Relaxed structures from a DFT study of these cases:
- the reaction MoO2Cl2 → MoO2Cl* + Cl* at a full inhibitor layer of 3-hexyne (bound by hexyne → C6H9* + ½ H2; 3.3 per nm²), less one molecule per cell, on bare Mo(110)
- MoO2Cl2 adsorbed on a full inhibitor layer of 3-hexyne (bound by hexyne → C6H9* + ½ H2; 3.3 per nm²), less one molecule per cell, on bare Mo(110)
- the reaction MoO2Cl2 → MoOCl2* + O* at a full inhibitor layer of 3-hexyne (bound by hexyne → C6H9* + ½ H2; 3.3 per nm²) on bare Mo(110)
- MoO2Cl2 adsorbed on a full inhibitor layer of 3-hexyne (bound by hexyne → C6H9* + ½ H2; 3.3 per nm²) on bare Mo(110)
- the reaction MoO2Cl2 → MoO2Cl* + Cl* at a full inhibitor layer of 3-hexyne (bound by hexyne → C6H9* + ½ H2; 3.3 per nm²) on bare Mo(110)

They can include metastable forms and reference structures, such as a clean host or a free molecule. Learned potentials proposed many of the starting structures, and made any amorphous part.

A slab (C30Cl2H45Mo89O2), relaxed in r2SCAN+rVV10 with the first 44 atoms held:
168
Lattice="12.9631 0 0 -6.1003 11.8623 0 0 0 27.5" pbc="T T F"
Mo 6.482 0 6
Mo 9.15 0.539 6
Mo 11.819 1.078 6
Mo 1.525 1.618 6
Mo 4.194 2.157 6
Mo 6.863 2.696 6
Mo 9.532 3.235 6
Mo -0.762 3.774 6
Mo 1.906 4.314 6
Mo 4.575 4.853 6
Mo 7.244 5.392 6
Mo -3.05 5.931 6
Mo -0.381 6.47 6
Mo 2.288 7.01 6
Mo 4.957 7.549 6
Mo 7.625 8.088 6
Mo -2.669 8.627 6
Mo 0 9.166 6
Mo 2.669 9.706 6
Mo 5.338 10.245 6
Mo -4.957 10.784 6
Mo -2.288 11.323 6
Mo 0 0 8.223
Mo 2.669 0.539 8.223
Mo 5.338 1.078 8.223
Mo 8.007 1.618 8.223
Mo 10.676 2.157 8.223
Mo 0.381 2.696 8.223
Mo 3.05 3.235 8.223
Mo 5.719 3.774 8.223
Mo 8.388 4.314 8.223
Mo -1.906 4.853 8.223
Mo 0.763 5.392 8.223
Mo 3.431 5.931 8.223
Mo 6.1 6.47 8.223
Mo 8.769 7.01 8.223
Mo -1.525 7.549 8.223
Mo 1.144 8.088 8.223
Mo 3.813 8.627 8.223
Mo 6.482 9.166 8.223
Mo -3.813 9.706 8.223
Mo -1.144 10.245 8.223
Mo 1.525 10.784 8.223
Mo 4.194 11.323 8.223
Mo 11.822 1.062 10.412
Mo 6.864 2.703 10.414
Mo 1.897 4.331 10.425
Mo -0.386 6.46 10.446
Mo 7.626 8.061 10.437
Mo -2.706 8.644 10.398
Mo 0.041 9.19 10.43
Mo 6.493 0.011 10.461
Mo 9.143 0.514 10.45
Mo 1.519 1.62 10.485
Mo 4.187 2.163 10.454
Mo 9.531 3.228 10.47
Mo -0.747 3.763 10.468
Mo 4.564 4.856 10.476
Mo 7.236 5.407 10.474
Mo 9.91 5.923 10.478
Mo 2.27 7.01 10.466
Mo 4.951 7.546 10.489
Mo 2.686 9.702 10.468
Mo 5.355 10.248 10.489
Mo -4.957 10.787 10.496
Mo -2.283 11.357 10.45
Mo -1.525 7.69 12.472
Mo -3.852 9.68 12.535
Mo -1.225 10.184 12.546
Mo 8.046 1.585 12.65
Mo 10.713 2.147 12.612
Mo 0.377 2.694 12.592
Mo 5.734 3.748 12.618
Mo 8.392 4.246 12.642
Mo 1.223 8.129 12.649
Mo 6.496 9.109 12.638
Mo 4.222 11.289 12.634
Mo 0.08 0.022 12.736
Mo 2.788 0.506 12.736
Mo 5.405 1.14 12.65
Mo 3.032 3.196 12.654
Mo 0.651 5.498 12.699
Mo 3.461 5.919 12.653
Mo 6.124 6.432 12.665
Mo 8.821 6.965 12.689
Mo 3.795 8.64 12.668
Mo -1.968 4.803 12.782
Mo 1.418 10.777 12.806
C -0.946 6.327 14.026
C 9.085 2.693 14.129
C -2.372 6.524 14.082
C 4.057 4.346 14.15
C 5.102 5.298 14.22
C 4.874 9.686 14.221
C 5.734 10.807 14.154
C -0.259 11.432 14.156
C -1.659 11.678 14.167
C 10.112 3.632 14.335
C 0.361 6.646 14.602
H 0.545 7.765 14.571
C 8.336 1.747 14.901
C 3.476 3.246 14.877
H 8.686 7.203 14.883
C 0.761 10.821 14.96
C 6.707 11.421 14.999
H 2.61 0.389 15.139
H 4.227 2.553 15.245
H 1.449 3.861 15.249
C -3.259 6.882 15.247
H 1.56 11.5 15.245
H 8.955 0.959 15.332
H 12.556 0.548 15.37
H 6.657 3.019 15.357
H 6.193 6.745 15.374
H 3.615 8.418 15.412
H -2.409 8.832 15.441
C -2.561 11.69 15.382
C 5.709 5.768 15.534
H 7.954 9.715 15.478
C 4.428 9.144 15.57
H -2.907 10.672 15.553
H -0.633 2.603 15.671
C 2.251 3.315 15.748
C 7.222 2.199 15.809
C 10.547 3.81 15.788
H 6.526 5.092 15.807
H -0.383 9.179 15.767
H -1.858 4.737 15.914
H 9.476 6.001 15.852
H 6.526 1.385 16.016
H 1.885 2.308 15.963
C 0.738 6.214 16.004
H 5.252 8.569 16.007
C 0.497 9.773 16.005
C 7.456 10.553 15.979
H 1.819 6.157 16.132
C -2.697 8.007 16.097
H 1.35 9.097 16.106
H 3.135 10.78 16.137
H 10.897 1.702 16.187
H 0.32 5.234 16.234
C 11.417 2.659 16.272
H 9.653 3.873 16.419
H 3.824 6.407 16.392
H -4.762 11.117 16.536
H -1.806 7.664 16.625
C 3.969 10.215 16.551
C 4.096 0.354 16.703
H 4.381 1.402 16.667
H 2.444 3.812 16.709
C 4.72 5.86 16.689
H 0.346 6.918 16.748
H 6.777 10.116 16.72
H 7.61 2.555 16.77
H -3.422 8.362 16.828
H 4.772 10.921 16.769
H 4.42 4.864 17.015
H 0.342 10.224 16.992
H -1.129 11.641 17
H -1.263 2.804 17.317
H 3.342 0.242 17.485
H 5.167 6.379 17.538
H 3.644 9.765 17.491
O 7.623 7.285 17.83
O 7.541 4.522 18.136
Mo 8.094 5.977 18.802
Cl -2.599 5.903 18.975
Cl 7.282 6.236 20.904

A slab (C30Cl2H45Mo89O2), relaxed in r2SCAN+rVV10 with the first 44 atoms held:
168
Lattice="12.9631 0 0 -6.1003 11.8623 0 0 0 27.5" pbc="T T F"
Mo 6.482 0 6
Mo 9.15 0.539 6
Mo 11.819 1.078 6
Mo 1.525 1.618 6
Mo 4.194 2.157 6
Mo 6.863 2.696 6
Mo 9.532 3.235 6
Mo -0.762 3.774 6
Mo 1.906 4.314 6
Mo 4.575 4.853 6
Mo 7.244 5.392 6
Mo -3.05 5.931 6
Mo -0.381 6.47 6
Mo 2.288 7.01 6
Mo 4.957 7.549 6
Mo 7.625 8.088 6
Mo -2.669 8.627 6
Mo 0 9.166 6
Mo 2.669 9.706 6
Mo 5.338 10.245 6
Mo -4.957 10.784 6
Mo -2.288 11.323 6
Mo 0 0 8.223
Mo 2.669 0.539 8.223
Mo 5.338 1.078 8.223
Mo 8.007 1.618 8.223
Mo 10.676 2.157 8.223
Mo 0.381 2.696 8.223
Mo 3.05 3.235 8.223
Mo 5.719 3.774 8.223
Mo 8.388 4.314 8.223
Mo -1.906 4.853 8.223
Mo 0.763 5.392 8.223
Mo 3.431 5.931 8.223
Mo 6.1 6.47 8.223
Mo 8.769 7.01 8.223
Mo -1.525 7.549 8.223
Mo 1.144 8.088 8.223
Mo 3.813 8.627 8.223
Mo 6.482 9.166 8.223
Mo -3.813 9.706 8.223
Mo -1.144 10.245 8.223
Mo 1.525 10.784 8.223
Mo 4.194 11.323 8.223
Mo 9.142 0.513 10.45
Mo 11.821 1.061 10.412
Mo 6.865 2.702 10.413
Mo 1.897 4.332 10.426
Mo -0.387 6.461 10.449
Mo 7.627 8.062 10.436
Mo -2.705 8.645 10.401
Mo 0.039 9.188 10.433
Mo 6.493 0.01 10.46
Mo 1.517 1.619 10.487
Mo 4.185 2.164 10.453
Mo 9.532 3.228 10.466
Mo -0.745 3.763 10.468
Mo 4.565 4.855 10.476
Mo 7.237 5.408 10.47
Mo 9.912 5.925 10.477
Mo 2.269 7.009 10.466
Mo 4.95 7.547 10.488
Mo 2.685 9.702 10.468
Mo 5.354 10.248 10.488
Mo -4.958 10.788 10.495
Mo -2.284 11.357 10.451
Mo -1.534 7.689 12.488
Mo -3.853 9.68 12.537
Mo -1.225 10.184 12.547
Mo 5.402 1.142 12.648
Mo 8.049 1.583 12.643
Mo 10.712 2.144 12.609
Mo 0.379 2.691 12.591
Mo 5.733 3.754 12.612
Mo 8.395 4.254 12.63
Mo 1.221 8.128 12.649
Mo 6.495 9.107 12.637
Mo 4.221 11.291 12.637
Mo 0.079 0.018 12.738
Mo 2.788 0.504 12.737
Mo 3.031 3.199 12.658
Mo 0.651 5.497 12.699
Mo 3.463 5.921 12.656
Mo 6.123 6.434 12.661
Mo 8.819 6.967 12.687
Mo 3.792 8.64 12.666
Mo -1.961 4.806 12.778
Mo 1.417 10.782 12.812
C -0.944 6.323 14.04
C 9.071 2.713 14.117
C -2.371 6.515 14.1
C 4.059 4.351 14.157
C 5.106 5.302 14.225
C 4.868 9.685 14.218
C 5.736 10.801 14.156
C -0.26 11.44 14.151
C -1.663 11.679 14.16
C 10.124 3.623 14.328
C 0.371 6.65 14.594
H 0.543 7.773 14.562
C 8.292 1.791 14.889
C 3.486 3.246 14.881
H 8.682 7.177 14.884
C 0.749 10.835 14.974
C 6.72 11.399 14.998
H 2.592 0.305 15.148
H 6.497 2.966 15.138
H 4.24 2.557 15.249
H 1.454 3.843 15.262
C -3.296 6.782 15.263
H 1.524 11.522 15.3
H 12.582 0.524 15.383
H 8.88 1.019 15.387
H 6.22 6.727 15.376
H 3.581 8.43 15.393
C -2.551 11.654 15.385
C 5.741 5.747 15.536
H 7.965 9.685 15.456
H -0.609 2.556 15.616
C 4.403 9.144 15.562
H -2.843 10.616 15.554
C 7.148 2.307 15.719
H -0.419 9.179 15.724
C 2.262 3.301 15.754
C 10.58 3.771 15.778
H 6.567 5.066 15.767
H 9.386 5.849 15.754
H -2.505 8.718 15.784
H -1.819 4.695 15.914
H 1.906 2.288 15.963
C 0.79 6.223 15.987
H 5.214 8.553 16.003
C 0.455 9.771 15.997
C 7.466 10.516 15.968
H 6.542 1.497 16.125
H 10.917 1.655 16.124
H 1.875 6.153 16.077
H 1.304 9.094 16.114
H 3.142 10.81 16.108
C 11.447 2.604 16.227
H 0.369 5.25 16.236
C -2.772 7.783 16.278
H 9.699 3.826 16.426
H 3.925 6.436 16.505
C 3.95 10.22 16.54
H -4.752 11.071 16.536
H 7.523 2.904 16.563
C 4.095 0.351 16.696
H 4.272 1.423 16.675
H 2.459 3.789 16.719
C 4.796 5.818 16.728
H 0.434 6.938 16.737
H 6.779 10.077 16.702
H -1.878 7.39 16.766
H 4.764 10.905 16.783
H 4.451 4.821 17.003
H -3.52 7.993 17.046
H 0.271 10.21 16.986
H -1.067 11.729 16.96
H -1.223 2.719 17.273
H 3.382 0.157 17.5
H 3.587 9.776 17.469
H 5.306 6.247 17.594
O 5.507 2.774 18.537
Cl 8.11 4.759 18.634
Cl 8.302 1.044 18.723
Mo 7.024 2.852 19.28
O 6.832 2.88 20.951

A slab (C30Cl2H45Mo89O2, net moment 0.4 μB), relaxed in r2SCAN+rVV10 with the first 44 atoms held:
168
Lattice="12.9631 0 0 -6.1003 11.8623 0 0 0 27.5" pbc="T T F"
Mo 6.482 0 6
Mo 9.15 0.539 6
Mo 11.819 1.078 6
Mo 1.525 1.618 6
Mo 4.194 2.157 6
Mo 6.863 2.696 6
Mo 9.532 3.235 6
Mo -0.762 3.774 6
Mo 1.906 4.314 6
Mo 4.575 4.853 6
Mo 7.244 5.392 6
Mo -3.05 5.931 6
Mo -0.381 6.47 6
Mo 2.288 7.01 6
Mo 4.957 7.549 6
Mo 7.625 8.088 6
Mo -2.669 8.627 6
Mo 0 9.166 6
Mo 2.669 9.706 6
Mo 5.338 10.245 6
Mo -4.957 10.784 6
Mo -2.288 11.323 6
Mo 0 0 8.223
Mo 2.669 0.539 8.223
Mo 5.338 1.078 8.223
Mo 8.007 1.618 8.223
Mo 10.676 2.157 8.223
Mo 0.381 2.696 8.223
Mo 3.05 3.235 8.223
Mo 5.719 3.774 8.223
Mo 8.388 4.314 8.223
Mo -1.906 4.853 8.223
Mo 0.763 5.392 8.223
Mo 3.431 5.931 8.223
Mo 6.1 6.47 8.223
Mo 8.769 7.01 8.223
Mo -1.525 7.549 8.223
Mo 1.144 8.088 8.223
Mo 3.813 8.627 8.223
Mo 6.482 9.166 8.223
Mo -3.813 9.706 8.223
Mo -1.144 10.245 8.223
Mo 1.525 10.784 8.223
Mo 4.194 11.323 8.223
Mo 9.143 0.514 10.449
Mo 11.822 1.062 10.412
Mo 6.864 2.703 10.414
Mo 1.897 4.331 10.425
Mo -0.386 6.46 10.445
Mo 7.626 8.061 10.437
Mo -2.707 8.644 10.398
Mo 0.04 9.189 10.429
Mo 6.493 0.011 10.461
Mo 1.518 1.62 10.485
Mo 4.187 2.163 10.453
Mo 9.531 3.228 10.47
Mo -0.747 3.763 10.469
Mo 4.564 4.856 10.476
Mo 7.236 5.407 10.474
Mo 9.909 5.923 10.478
Mo 2.27 7.01 10.465
Mo 4.951 7.546 10.489
Mo 2.685 9.702 10.468
Mo 5.354 10.248 10.489
Mo -4.957 10.788 10.496
Mo -2.284 11.357 10.451
Mo -1.525 7.69 12.471
Mo -3.853 9.68 12.535
Mo -1.225 10.184 12.546
Mo 8.046 1.585 12.649
Mo 10.713 2.147 12.612
Mo 0.377 2.694 12.592
Mo 5.734 3.748 12.618
Mo 8.392 4.246 12.643
Mo 1.223 8.128 12.649
Mo 6.496 9.109 12.637
Mo 4.221 11.289 12.634
Mo 0.079 0.022 12.735
Mo 2.788 0.506 12.736
Mo 5.405 1.14 12.651
Mo 3.031 3.196 12.653
Mo 0.651 5.497 12.698
Mo 3.461 5.919 12.653
Mo 6.124 6.432 12.666
Mo 8.82 6.965 12.69
Mo 3.795 8.639 12.667
Mo -1.968 4.803 12.782
Mo 1.418 10.777 12.806
C -0.946 6.327 14.024
C 9.084 2.692 14.129
C 4.056 4.346 14.15
C -2.372 6.524 14.081
C 5.101 5.299 14.22
C 4.874 9.686 14.219
C 5.733 10.808 14.154
C -0.26 11.433 14.156
C -1.66 11.678 14.166
C 10.111 3.632 14.335
C 0.36 6.646 14.601
H 0.542 7.767 14.57
C 8.336 1.746 14.9
C 3.475 3.247 14.876
H 8.683 7.198 14.883
C 0.758 10.819 14.96
C 6.707 11.419 14.999
H 2.608 0.387 15.138
H 4.226 2.554 15.244
H 1.448 3.863 15.247
C -3.26 6.879 15.246
H 1.561 11.495 15.243
H 8.955 0.956 15.33
H 12.559 0.547 15.37
H 6.657 3.016 15.358
H 6.193 6.745 15.372
H 3.613 8.416 15.407
H -2.413 8.83 15.439
C -2.562 11.69 15.381
C 5.708 5.768 15.532
H 7.953 9.711 15.476
C 4.427 9.141 15.567
H -2.906 10.671 15.553
H -0.631 2.601 15.669
C 2.25 3.317 15.746
C 7.223 2.197 15.81
C 10.549 3.808 15.787
H 6.524 5.092 15.807
H -0.388 9.179 15.77
H -1.857 4.736 15.914
H 9.476 5.997 15.85
H 6.529 1.382 16.019
H 1.883 2.309 15.961
C 0.737 6.216 16.004
H 5.251 8.566 16.004
C 0.492 9.774 16.007
C 7.456 10.55 15.977
H 1.819 6.16 16.132
C -2.701 8.005 16.095
H 1.345 9.099 16.111
H 3.134 10.777 16.136
H 10.898 1.7 16.186
H 0.319 5.237 16.234
C 11.419 2.657 16.27
H 9.655 3.872 16.42
H 3.823 6.408 16.39
C 3.968 10.211 16.549
H -4.762 11.113 16.536
H -1.811 7.663 16.625
C 4.095 0.355 16.702
H 4.379 1.404 16.666
H 2.443 3.813 16.707
C 4.72 5.862 16.687
H 0.346 6.921 16.747
H 6.777 10.112 16.719
H 7.611 2.556 16.77
H -3.427 8.356 16.826
H 4.77 10.916 16.769
H 4.42 4.866 17.014
H 0.336 10.228 16.993
H -1.13 11.644 17
H -1.261 2.803 17.315
H 3.34 0.242 17.484
H 5.167 6.382 17.535
H 3.641 9.759 17.488
O 7.609 7.326 17.811
O 7.525 4.541 18.116
Mo 8.073 6.005 18.776
Cl -2.613 5.927 18.965
Cl 7.288 6.267 20.893

A slab (C30Cl2H45Mo89O2), relaxed in r2SCAN+rVV10 with the first 44 atoms held:
168
Lattice="12.9631 0 0 -6.1003 11.8623 0 0 0 27.5" pbc="T T F"
Mo 6.482 0 6
Mo 9.15 0.539 6
Mo 11.819 1.078 6
Mo 1.525 1.618 6
Mo 4.194 2.157 6
Mo 6.863 2.696 6
Mo 9.532 3.235 6
Mo -0.762 3.774 6
Mo 1.906 4.314 6
Mo 4.575 4.853 6
Mo 7.244 5.392 6
Mo -3.05 5.931 6
Mo -0.381 6.47 6
Mo 2.288 7.01 6
Mo 4.957 7.549 6
Mo 7.625 8.088 6
Mo -2.669 8.627 6
Mo 0 9.166 6
Mo 2.669 9.706 6
Mo 5.338 10.245 6
Mo -4.957 10.784 6
Mo -2.288 11.323 6
Mo 0 0 8.223
Mo 2.669 0.539 8.223
Mo 5.338 1.078 8.223
Mo 8.007 1.618 8.223
Mo 10.676 2.157 8.223
Mo 0.381 2.696 8.223
Mo 3.05 3.235 8.223
Mo 5.719 3.774 8.223
Mo 8.388 4.314 8.223
Mo -1.906 4.853 8.223
Mo 0.763 5.392 8.223
Mo 3.431 5.931 8.223
Mo 6.1 6.47 8.223
Mo 8.769 7.01 8.223
Mo -1.525 7.549 8.223
Mo 1.144 8.088 8.223
Mo 3.813 8.627 8.223
Mo 6.482 9.166 8.223
Mo -3.813 9.706 8.223
Mo -1.144 10.245 8.223
Mo 1.525 10.784 8.223
Mo 4.194 11.323 8.223
Mo 9.134 0.518 10.439
Mo 11.819 1.05 10.431
Mo 4.172 2.166 10.437
Mo 6.867 2.693 10.39
Mo 1.906 4.352 10.435
Mo 4.57 4.843 10.441
Mo 7.259 5.386 10.446
Mo -0.382 6.463 10.444
Mo -2.684 8.627 10.371
Mo 0.036 9.186 10.433
Mo 2.67 9.717 10.433
Mo -2.293 11.36 10.443
Mo 6.484 0.02 10.455
Mo 1.505 1.614 10.493
Mo 9.544 3.224 10.48
Mo -0.741 3.767 10.463
Mo -3.04 5.93 10.482
Mo 2.295 7.029 10.515
Mo 4.954 7.544 10.527
Mo 7.624 8.067 10.483
Mo 5.354 10.246 10.489
Mo -4.959 10.798 10.47
Mo -1.558 7.685 12.512
Mo -3.738 9.742 12.496
Mo 5.377 1.152 12.623
Mo 10.693 2.169 12.587
Mo 0.376 2.709 12.588
Mo 3.017 3.236 12.615
Mo 5.716 3.747 12.573
Mo 8.396 4.256 12.622
Mo 6.11 6.372 12.641
Mo 1.159 8.142 12.621
Mo -1.232 10.217 12.553
Mo 4.161 11.262 12.626
Mo 2.782 0.561 12.737
Mo 8.037 1.603 12.664
Mo 0.651 5.487 12.688
Mo 8.832 6.924 12.7
Mo 3.819 8.721 12.725
Mo 6.576 9.111 12.743
Mo 12.919 0.036 12.799
Mo -1.961 4.821 12.796
Mo 3.453 5.971 12.841
Mo 1.391 10.802 12.78
O 7.117 7.501 14.013
C -0.89 6.327 14.062
C -0.26 11.495 14.142
C 9.083 2.722 14.165
C 4.071 4.249 14.166
C -2.3 6.567 14.205
C -1.662 11.741 14.21
C 5.221 5.07 14.295
O 3.464 7.369 14.327
C 10.17 3.593 14.354
C 5.153 11.337 14.446
Cl -4.976 10.275 14.485
C 0.443 6.615 14.596
H 0.636 7.732 14.557
C 4.651 10.007 14.696
C 3.415 3.151 14.836
Mo 5.307 8.033 14.796
H 11.795 1.46 14.867
C 8.331 1.734 14.894
C 0.691 10.798 14.96
C 11.954 0.427 15.165
H 4.119 2.39 15.151
H 6.507 2.825 15.244
H 8.95 0.94 15.312
H 1.413 3.823 15.251
H -3.853 7.552 15.328
H 2.677 0.283 15.381
H -0.613 9.165 15.438
H 2.684 9.669 15.441
H 1.513 11.391 15.356
C -3.098 6.776 15.491
C -2.434 11.687 15.529
H -1.24 3.111 15.732
C 2.206 3.244 15.725
C 10.833 3.752 15.727
H 6.803 4.851 15.685
C 5.815 5.33 15.67
H 9.292 5.864 15.688
H -2.645 10.633 15.734
C 7.169 2.131 15.767
H -1.722 4.756 15.8
H 6.133 6.376 15.83
H 1.814 2.243 15.91
C 0.208 9.72 15.895
C 3.684 9.732 15.859
H 6.579 1.26 16.036
H 2.002 6.112 16.006
C 0.915 6.202 15.976
H 0.996 9.009 16.147
H 0.477 5.25 16.269
H 3.834 8.694 16.255
C 12.635 0.264 16.492
H 0.679 0.687 16.477
H -1.782 8.092 16.62
H 4.352 1.523 16.748
H 7.491 2.609 16.7
H 2.425 3.702 16.699
H 0.615 6.942 16.726
C -2.325 7.157 16.75
C 4.26 0.44 16.797
H -0.153 10.127 16.846
H 6.61 11.083 16.793
H 3.685 11.689 16.789
C 5.005 4.927 16.89
H 4.011 5.378 16.865
Cl 6.485 8.493 16.882
H 5.242 0.036 17.027
H 9.712 2.406 17.024
C 10.01 3.454 16.972
H 4.882 3.845 16.951
H 9.106 4.064 17.013
H -1.608 6.391 17.043
C 3.734 10.638 17.078
H 12.08 0.811 17.264
H 3.598 0.203 17.633
H -3.033 7.294 17.57
H 2.882 10.422 17.727
H 4.646 10.482 17.652
H 5.51 5.271 17.794
H 10.602 3.68 17.863

A slab (C30Cl2H45Mo89O2), relaxed in r2SCAN+rVV10 with the first 44 atoms held:
168
Lattice="12.9631 0 0 -6.1003 11.8623 0 0 0 27.5" pbc="T T F"
Mo 6.482 0 6
Mo 9.15 0.539 6
Mo 11.819 1.078 6
Mo 1.525 1.618 6
Mo 4.194 2.157 6
Mo 6.863 2.696 6
Mo 9.532 3.235 6
Mo -0.762 3.774 6
Mo 1.906 4.314 6
Mo 4.575 4.853 6
Mo 7.244 5.392 6
Mo -3.05 5.931 6
Mo -0.381 6.47 6
Mo 2.288 7.01 6
Mo 4.957 7.549 6
Mo 7.625 8.088 6
Mo -2.669 8.627 6
Mo 0 9.166 6
Mo 2.669 9.706 6
Mo 5.338 10.245 6
Mo -4.957 10.784 6
Mo -2.288 11.323 6
Mo 0 0 8.223
Mo 2.669 0.539 8.223
Mo 5.338 1.078 8.223
Mo 8.007 1.618 8.223
Mo 10.676 2.157 8.223
Mo 0.381 2.696 8.223
Mo 3.05 3.235 8.223
Mo 5.719 3.774 8.223
Mo 8.388 4.314 8.223
Mo -1.906 4.853 8.223
Mo 0.763 5.392 8.223
Mo 3.431 5.931 8.223
Mo 6.1 6.47 8.223
Mo 8.769 7.01 8.223
Mo -1.525 7.549 8.223
Mo 1.144 8.088 8.223
Mo 3.813 8.627 8.223
Mo 6.482 9.166 8.223
Mo -3.813 9.706 8.223
Mo -1.144 10.245 8.223
Mo 1.525 10.784 8.223
Mo 4.194 11.323 8.223
Mo 6.485 0.018 10.426
Mo 9.126 0.525 10.428
Mo 11.81 1.083 10.372
Mo 6.847 2.704 10.408
Mo -0.757 3.781 10.444
Mo 7.243 5.395 10.443
Mo -2.67 8.635 10.425
Mo 2.687 9.693 10.44
Mo 1.524 1.617 10.471
Mo 4.17 2.162 10.455
Mo 9.52 3.226 10.475
Mo 1.92 4.299 10.482
Mo 4.565 4.862 10.474
Mo -3.046 5.926 10.513
Mo -0.373 6.446 10.451
Mo 2.279 7.005 10.469
Mo 4.957 7.549 10.502
Mo 7.647 8.091 10.492
Mo 0.028 9.176 10.455
Mo 5.329 10.235 10.464
Mo -4.957 10.774 10.469
Mo -2.299 11.33 10.462
Mo 12.896 0.012 12.539
Mo 5.359 1.164 12.631
Mo 7.999 1.534 12.648
Mo 10.703 2.145 12.572
Mo 0.401 2.684 12.588
Mo 5.703 3.726 12.615
Mo 8.374 4.213 12.638
Mo 6.147 6.419 12.645
Mo 8.819 6.835 12.641
Mo -1.569 7.708 12.589
Mo 1.231 8.123 12.617
Mo -1.179 10.299 12.588
Mo 4.203 11.289 12.584
Mo 3.046 3.296 12.713
Mo 0.642 5.54 12.69
Mo 3.467 5.892 12.682
Mo 3.841 8.627 12.695
Mo -3.885 9.715 12.72
Mo 1.465 10.739 12.73
Mo 2.696 0.472 12.798
Mo -1.949 4.774 12.819
Mo 6.513 9.055 12.759
O -2.238 9.165 13.84
C 9.079 2.665 14.073
C -0.875 6.263 14.067
C 5.224 5.238 14.152
C -2.301 6.43 14.156
C 4.815 9.825 14.232
C -0.028 11.512 14.157
O 7.824 9.107 14.344
C 5.575 11.055 14.307
C -1.39 11.812 14.301
C 10.156 3.54 14.355
C 4 4.514 14.415
H 0.435 7.886 14.515
Cl 1.69 1.951 14.647
C 0.431 6.755 14.556
H 6.589 6.875 14.65
Mo -5.185 11.033 14.714
C 8.438 1.629 14.839
C 0.936 10.763 14.915
H 11.999 1.174 14.951
H 3.393 8.428 15.034
H 8.844 7.125 15.074
H 9.151 0.878 15.193
C 5.956 6.076 15.159
H 1.843 11.305 15.171
C 11.933 0.157 15.35
C -3.137 6.711 15.377
C 4.03 9.265 15.407
H 6.596 2.576 15.468
H 7.666 4.813 15.498
H -3.127 11.573 15.484
H 2.403 3.923 15.616
C 3.373 4.395 15.637
C -2.055 11.695 15.643
H -0.319 3.684 15.694
H 5.241 6.68 15.708
H -0.366 9.234 15.737
H 3.308 10.02 15.726
C 10.506 3.478 15.847
H 9.592 5.756 15.843
C 7.402 1.965 15.877
C 1.061 6.405 15.885
H 2.098 6.746 15.903
H 4.2 1.958 16.039
H -2.486 8.67 16.044
C 0.522 9.807 16.001
H 10.463 2.418 16.111
H 1.061 5.335 16.062
C 6.9 5.324 16.085
H -1.759 10.769 16.135
H 1.328 9.107 16.231
H 6.963 1.053 16.277
C -1.139 4.044 16.32
H -1.129 5.13 16.291
H 9.683 3.927 16.417
C -2.564 7.657 16.429
H 5.876 8.612 16.408
C 4.217 1.015 16.589
C 4.82 8.771 16.632
H 7.847 2.51 16.721
H 6.368 4.566 16.655
H 0.534 6.884 16.72
C 11.452 0.144 16.779
H 10.359 0.236 16.827
H 7.386 6.011 16.782
H -1.579 7.32 16.758
H 0.298 10.349 16.93
C 3.802 4.716 17.031
H 4.394 7.845 17.024
H 5.157 0.957 17.137
H 4.51 5.532 17.129
Cl -4.796 10.728 17.082
H 3.402 1.014 17.316
H 11.879 0.997 17.31
H -3.224 7.68 17.298
H 5.649 11.121 17.325
H -0.945 3.736 17.351
H 4.763 9.497 17.438
H 4.261 3.831 17.495
H 2.923 4.95 17.636
